Relaxed structures: amorphous Ga39Sn39Zn22 oxide

A learned potential made each cell by melting and quenching, and DFT then relaxed it at 0 K.

A cell of the glass, with its volume free (Ga16O63Sn15Zn9), relaxed in r2SCAN+rVV10:
103
Lattice="10.6876 0 0 0 10.6876 0 0 0 10.6876" pbc="T T T"
Ga 8.638 2.523 0.039
O 4.142 5.063 0.091
Zn 1.076 3.495 0.307
O 4.419 9.598 0.271
O 9.846 4.089 0.393
Zn 0.896 0.431 0.478
Ga 4.485 7.684 0.632
O 6.955 1.006 0.828
O 9.709 1.148 0.92
Sn 1.354 7.275 0.907
O 8.029 8.96 0.975
O 7.637 3.401 1.398
Zn 7.094 7.285 1.656
Ga 3.513 4.78 1.765
O 3.166 6.937 1.771
Sn 8.466 10.658 1.913
O 2.026 3.587 1.994
Ga 8.929 4.609 2.026
O 0.59 8.817 1.987
O 1.906 0.534 2.199
O 4.772 0.944 2.385
O 5.416 7.953 2.424
Zn 4.752 9.778 2.449
O 4.658 3.514 2.5
O 0.394 6.209 2.463
Sn 6.312 2.349 2.579
O 8.389 6.3 2.651
Sn 3.095 1.847 3.232
O 7.65 1.036 3.42
O 9.902 3.9 3.429
Ga 1.635 9.721 3.368
Sn 9.928 7.632 3.494
O 9.025 9.453 3.463
Sn 1.117 4.611 3.633
O 3.057 5.379 3.592
O 3.375 9.001 3.587
Ga 4.026 7.138 3.676
O 7.115 3.635 4.001
Zn 4.716 4.204 4.446
O 1.865 2.931 4.501
O 5.517 6.029 4.471
O 0.796 8.41 4.596
O 10.034 1.46 4.71
O 4.568 2.233 4.679
Ga 8.667 2.764 4.722
Zn 7.487 5.599 4.672
O 2.179 0.304 4.787
Zn 8.683 0.064 4.994
O 8.88 6.963 5.115
O 0.658 5.706 5.349
O 3.442 7.45 5.605
Zn 3.438 9.595 5.604
Sn 1.005 1.603 5.886
O 8.738 4.197 5.947
O 6.387 7.879 6.117
O 4.997 10.604 6.141
O 3.959 4.666 6.169
O 7.806 1.827 6.304
Sn 1.447 7.386 6.303
Ga 4.615 1.716 6.446
Sn 5.016 6.396 6.523
O 8.148 9.786 6.538
Ga 8.584 7.945 6.629
Ga 10.284 4.837 6.668
O 0.748 3.418 6.882
O 2.807 1.974 7.037
Ga 2.484 4.096 7.037
O 6.838 5.414 7.104
O 0.031 0.519 7.217
O 2.121 9.121 7.25
O 10.409 8.067 7.262
Sn 6.209 9.495 7.282
Sn 7.444 3.423 7.535
O 5.51 2.72 7.729
O 1.949 5.955 7.69
Zn 8.74 0.682 7.887
O 4.756 8.409 8.129
O 9.518 5.321 8.218
Ga 0.38 9.679 8.168
O 7.69 7.861 8.351
O 4.747 5.841 8.508
O 3.947 0.388 8.768
O 3.042 3.824 8.82
O 6.764 10.621 8.837
O 8.571 2.358 8.911
Ga 2.874 1.912 9.048
Sn 3.208 9.244 9.019
Sn 6.78 6.141 9.113
O 9.513 10.02 9.209
Ga 2.932 5.737 9.35
Ga 4.925 3.814 9.415
O 6.771 4.174 9.488
O 1.454 9.842 9.748
Ga 10.126 5.612 9.885
O 1.366 1.931 10.032
Sn 8.84 8.364 9.961
O 2.911 7.533 10.079
Sn 5.471 0.529 10.215
O 10.64 7.49 10.185
O 4.485 2.252 10.38
O 8.409 6.37 10.42
O 1.342 5.427 10.49
O 6.068 7.168 10.664

A cell of the glass, with its volume free (Ga14O59Sn15Zn8), relaxed in r2SCAN+rVV10:
96
Lattice="10.5936 0 0 0 10.5936 0 0 0 10.5936" pbc="T T T"
Ga 1.127 5.246 0.04
O 3.505 0.228 0.193
O 3.48 3.186 0.344
Ga 4.28 4.928 0.34
Sn 7.279 0.536 0.36
O 5.054 8.764 0.709
O 0.477 3.637 0.817
O 2.687 5.733 0.967
Zn 1.575 8.859 0.95
O 9.103 1.299 1.077
O 5.73 5.79 1.085
Sn 6.672 7.58 1.09
O 7.704 9.46 1.372
O 5.832 1.151 1.497
O 8.228 5.835 1.563
Zn 2.152 2.403 1.762
Ga 4.375 10.261 1.811
Ga 9.987 10.534 1.988
O 10.488 8.791 2.132
Zn 9.881 4.702 2.394
O 2.845 9.242 2.382
O 5.392 3.763 2.529
Ga 6.949 4.715 2.483
O 0.562 6.226 2.493
O 0.875 0.929 2.576
O 8.422 3.442 2.666
O 3.497 1.186 2.766
Ga 2.272 5.561 2.787
O 2.054 3.753 3.14
O 6.712 7.812 3.05
Ga 7.318 9.622 3.349
O 8.754 0.219 3.442
Sn 5.241 1.993 3.356
Ga 0.03 7.658 3.546
O 5.542 10.36 3.549
Ga 8.603 2.049 3.838
Sn 2.118 10.481 3.849
O 3.271 6.257 4.06
O 10.299 4.638 4.438
O 7.04 5.342 4.382
O 6.919 2.115 4.589
O 1.25 8.605 4.602
Sn 1.109 3.171 4.763
Ga 6.595 7.17 4.825
O 9.324 7.402 4.824
O 2.08 1.461 5.12
O 9.978 2.081 5.109
O 4.495 2.742 5.146
O 7.182 9.064 5.17
Sn 2.972 7.699 5.316
Ga 5.323 9.628 5.349
O 3.4 9.727 5.272
O 4.985 7.757 5.534
Sn 8.955 5.577 5.614
Sn 6.152 3.605 5.825
O 8.048 3.987 6.396
O 1.829 4.062 6.357
Zn 8.813 8.65 6.443
Zn 3.541 1.35 6.462
O 5.347 0.365 6.59
O 7.467 6.885 6.588
Ga 9.891 1.186 6.729
O 5.105 5.151 6.672
O 8.463 0.028 6.823
O 0.784 0.261 7.016
O 2.516 6.755 7.029
O 9.986 5.651 7.299
Sn 3.267 4.828 7.6
O 6.505 2.625 7.718
Zn 0.389 4.065 7.655
Sn 6.857 0.664 7.799
O 3.632 2.807 7.924
Zn 0.745 6.872 7.917
O 9.792 2.612 8.007
Sn 6.018 6.463 8.02
O 10.28 8.505 8.013
O 5.298 8.253 8.239
O 3.139 0.099 8.266
Ga 8.018 3.614 8.266
Sn 1.095 9.993 8.725
O 1.668 4.871 8.9
O 7.26 5.225 8.891
O 4.429 5.544 9.147
O 8.25 1.106 9.318
O 5.903 0.05 9.45
Sn 4.217 9.327 9.485
Sn 3.201 1.786 9.551
O 1.186 1.459 9.661
O 2.29 8.542 9.671
Zn 9.543 8.272 9.917
O 8.711 3.76 10.035
O 7.767 7.489 9.996
Sn 10.022 2.282 10.185
O 10.303 6.356 10.153
Ga 8.526 5.661 10.279
O 0.002 9.805 10.442

A cell of the glass, with its volume free (Ga16O63Sn15Zn9), relaxed in r2SCAN+rVV10:
103
Lattice="10.671 0 0 0 10.671 0 0 0 10.671" pbc="T T T"
O 0.474 0.886 0.044
Ga 3.499 2.94 0.11
O 8.114 7.387 0.277
Sn 8.826 5.442 0.418
O 7.815 0.927 0.618
Zn 1.653 5.702 0.647
O 5.288 3.105 0.73
O 9.414 3.528 0.704
O 2.772 10.066 0.653
Sn 0.927 9.461 0.776
O 9.571 9.353 1.02
Sn 0.496 2.617 1.138
Ga 6.237 1.6 1.234
O 4.988 0.289 1.324
O 3.321 4.612 1.31
Sn 5.325 5.125 1.309
O 1.666 7.538 1.468
O 7.274 4.86 1.56
Zn 5.524 8.715 1.733
O 2.499 2.226 1.774
Zn 9.031 0.332 2.013
O 4.664 6.855 2.116
Ga 8.675 8.065 2.059
O 0.957 4.435 2.226
O 9.572 6.429 2.182
Sn 3.166 0.329 2.354
Zn 8.292 3.198 2.363
O 10.068 1.831 2.636
O 1.231 10.192 2.723
O 6.812 2.099 2.91
O 7.063 8.371 2.87
Sn 2.963 7.58 2.983
Ga 2.68 3.874 3.131
O 4.011 9.276 3.118
Ga 10.398 5.287 3.373
O 9.192 9.814 3.643
O 4.459 3.813 3.948
O 9.181 3.977 3.939
O 3.727 1.209 4.043
O 6.407 5.608 4.045
O 2.845 5.829 4.029
Ga 0.369 9.689 4.417
Sn 5.555 2.119 4.515
Zn 10.472 2.277 4.496
Ga 6.726 7.513 4.49
O 1.655 8.183 4.48
O 1.703 3.095 4.574
O 6.123 0.197 4.749
O 0.048 5.87 5.018
O 4.894 7.573 5.015
Zn 4.598 9.622 5.018
Ga 7.914 10.409 4.95
Sn 4.719 5.492 5.184
O 8.327 6.752 5.227
O 0.759 0.684 5.295
Sn 7.857 4.781 5.297
O 7.016 2.985 5.503
Sn 2.534 1.595 5.739
Sn 1.69 6.482 5.738
O 8.874 1.008 5.906
O 7.257 8.913 5.895
O 10.111 9.193 6.092
O 3.258 10.35 6.216
O 4.451 2.234 6.348
O 3.223 5.313 6.524
O 6.218 5.228 6.649
Ga 8.829 7.93 6.559
O 9.053 4.222 6.796
Zn 8.199 2.468 7.084
Ga 10.042 0.149 7.161
O 1.763 7.768 7.227
O 1.966 2.509 7.506
Ga 2.366 9.481 7.544
O 0.894 5.29 7.63
Zn 6.074 9.026 7.635
O 4.978 7.354 7.918
O 1.051 0.005 8.011
O 9.835 7.108 7.978
Sn 5.081 1.905 8.246
Sn 2.542 4.343 8.223
Ga 9.731 5.171 8.193
O 7.528 7.779 8.205
O 9.876 1.875 8.326
Sn 6.422 6.041 8.46
O 8.808 10.134 8.545
O 5.394 10.577 8.453
O 6.976 2.291 8.576
Ga 1.009 6.997 8.787
O 4.267 3.733 8.949
Ga 0.977 1.631 8.962
O 3.112 8.997 9.111
O 8.077 5.116 9.198
Zn 8.413 1.231 9.518
O 2.597 6.17 9.526
Sn 9.021 8.45 9.521
Ga 4.111 7.434 9.572
O 3.708 1.359 9.698
O 0.384 8.476 9.776
O 1.648 3.256 10.042
O 10.591 5.693 10.05
Ga 4.258 10.224 10.067
O 5.36 5.962 10.154
O 5.186 8.658 10.556

A cell of the glass, with its volume free (Ga14O59Sn15Zn8), relaxed in r2SCAN+rVV10:
96
Lattice="10.6172 0 0 0 10.6172 0 0 0 10.6172" pbc="T T T"
O 7.512 10.118 0.029
Sn 5.895 4.564 0.126
O 2.1 9.178 0.122
O 10.515 0.139 0.569
O 1.533 6.624 0.708
Zn 2.363 4.95 0.766
Ga 10.33 6.735 0.759
Sn 3.976 2.028 0.909
Sn 8.952 3.785 0.907
O 4.911 0.329 0.982
Sn 0.994 1.732 1.016
O 4.361 5.663 1.055
Zn 8.67 0.148 1.341
O 7.428 5.172 1.315
Ga 4.756 7.486 1.311
O 2.426 3.211 1.639
O 6.458 7.896 1.729
O 5.322 3.313 1.81
O 8.333 2.117 1.935
Ga 2.29 9.435 1.897
O 10.315 4.512 2.207
O 2.48 0.674 2.262
O 9.47 7.32 2.301
O 3.567 8.24 2.518
Sn 7.563 6.67 2.732
O 0.241 1.899 2.966
Zn 4.093 4.716 2.981
Zn 6.75 3.127 3.18
O 9.008 10.183 3.216
O 1.049 9.422 3.319
Ga 0.814 3.717 3.454
Ga 9.077 1.359 3.703
O 2.172 5.032 3.651
O 7.633 5.017 3.86
O 5.065 6.32 3.873
Sn 9.947 8.468 4.001
Sn 1.453 0.667 4.238
Ga 4.104 7.881 4.307
O 5.11 3.644 4.413
O 7.748 2.248 4.524
O 8.089 7.668 4.467
O 2.219 2.491 4.639
O 5.118 9.303 4.824
O 10.455 6.555 4.864
O 10.365 3.969 5.101
Ga 9.014 5.349 5.13
O 10.272 1.131 5.357
Sn 1.64 5.768 5.428
O 2.583 7.544 5.385
Sn 5.709 5.236 5.547
Ga 3.778 2.861 5.555
Zn 6.812 8.599 5.564
O 2.663 10.43 5.595
O 0.087 9.103 5.805
O 4.983 1.447 6.076
Zn 6.992 1.403 6.068
O 3.618 4.835 6.094
O 7.54 10.202 6.202
O 7.572 5.321 6.324
Ga 4.492 10.29 6.275
O 5.628 7.072 6.392
Ga 9.906 2.699 6.451
Zn 9.378 10.288 6.612
Sn 1.908 8.947 6.808
O 8.236 2.43 7.222
O 5.76 3.777 7.348
O 1.368 5.318 7.317
O 3.24 2.729 7.541
O 3.933 8.96 7.491
O 9.48 4.714 7.649
O 0.508 2.631 7.844
Ga 3.037 4.721 7.953
Sn 7.61 4.23 8.073
O 1.517 10.573 8.079
Ga 4.987 2.328 8.194
Sn 5.26 7.343 8.326
Ga 1.956 1.682 8.412
O 1.206 7.999 8.409
O 5.208 0.569 8.494
O 9.479 10.037 8.496
O 6.684 8.712 8.634
O 3.686 6.248 8.753
Sn 0.25 4.362 8.958
O 6.42 5.77 9.145
Ga 8.319 8.97 9.428
O 2.121 4.256 9.564
Sn 0.496 9.579 9.592
Zn 2.496 7.422 9.798
O 4.691 3.128 9.905
O 7.509 3.449 9.98
Sn 5.638 10.038 10.022
O 2.427 1.459 10.205
O 4.634 8.258 10.214
O 9.689 5.36 10.307
O 9.739 8.171 10.306
O 10.432 2.862 10.468

A cell of the glass, with its volume free (Ga16O62Sn15Zn8), relaxed in r2SCAN+rVV10:
101
Lattice="10.7246 0 0 0 10.7246 0 0 0 10.7246" pbc="T T T"
O 1.112 1.301 0.017
Zn 2.446 2.77 0.03
O 8.416 8.115 0.041
O 3.707 10.405 0.041
O 5.641 8.223 0.24
O 9.467 0.109 0.33
O 0.484 6.552 0.333
Ga 1.906 10.33 0.438
Zn 6.448 1.965 0.62
Sn 10.029 2.07 0.744
O 3.658 5.637 0.734
O 10.536 3.988 0.865
Ga 9.625 7.075 1.034
O 8.297 5.769 1.088
O 5.809 3.71 1.274
Sn 2.348 7.05 1.251
Zn 6.91 7.325 1.35
O 1.149 8.812 1.335
Sn 5.128 9.81 1.374
O 8.224 2.481 1.675
O 2.832 3.171 1.913
Ga 4.247 4.432 1.966
O 5.179 0.963 2.148
Sn 7.487 4.298 2.31
O 3.771 8.402 2.363
O 2.342 0.103 2.457
O 6.238 5.943 2.518
O 6.696 9.008 2.529
O 0.124 2.022 2.612
Zn 0.215 4.309 2.704
O 9.711 7.713 2.79
O 1.432 6.024 2.872
Ga 0.247 9.129 2.856
Sn 2.126 1.904 3.305
Zn 9.173 1.543 3.595
O 9.068 4.788 3.645
O 4.064 5.236 3.663
Ga 3.053 9.524 3.68
O 9.819 10.269 3.706
O 7.47 0.668 3.832
Sn 5.637 1.492 3.998
O 6.565 3.454 4.023
Ga 9.11 6.602 4.14
Sn 5.613 6.548 4.231
Sn 7.79 9.472 4.213
O 1.339 3.614 4.346
Ga 2.336 5.207 4.273
O 1.411 8.846 4.31
O 3.766 2.233 4.539
O 7.491 7.385 4.516
O 4.32 10.324 4.749
O 1.396 0.785 4.97
O 9.646 2.487 5.206
O 4.422 7.731 5.263
O 10.01 6.069 5.642
Ga 9.414 4.253 5.745
Sn 0.23 9.901 5.666
O 9.113 9.087 5.8
O 5.935 1.769 5.935
O 6.698 9.626 5.944
Ga 6.321 3.675 6.003
O 5.691 5.537 5.955
O 2.489 5.656 6.047
Sn 0.712 2.277 6.112
Ga 4.102 1.986 6.533
Sn 4.807 9.427 6.558
Ga 4.096 6.38 6.659
O 7.959 3.954 6.884
O 0.67 8.513 7.013
O 0.051 0.628 7.139
O 2.434 2.739 7.055
O 0.092 3.934 7.054
Ga 10.261 7.051 7.216
Ga 7.796 8.953 7.342
O 4.988 3.479 7.358
O 4.141 0.355 7.537
O 3.615 8.03 7.624
Sn 1.933 4.658 7.743
O 8.573 7.355 7.853
O 5.998 8.66 8.174
O 3.766 5.532 8.397
O 0.795 6.271 8.367
Zn 1.763 8.144 8.624
O 8.556 10.134 8.617
Ga 8.45 3.434 8.655
Sn 10.363 0.278 9.076
Sn 5.203 4.106 9.238
O 9.202 5.002 9.235
Zn 4.585 0.695 9.388
O 9.648 2.176 9.361
Zn 7.938 6.453 9.442
Sn 4.719 7.474 9.385
O 6.896 3.039 9.541
O 6.066 5.931 9.469
O 1.09 9.761 9.502
O 1.583 4.004 9.561
O 4.2 2.546 9.955
Ga 0.133 5.03 10.043
O 2.914 7.804 10.178
Ga 7.966 9.894 10.393
O 6.394 0.11 10.651
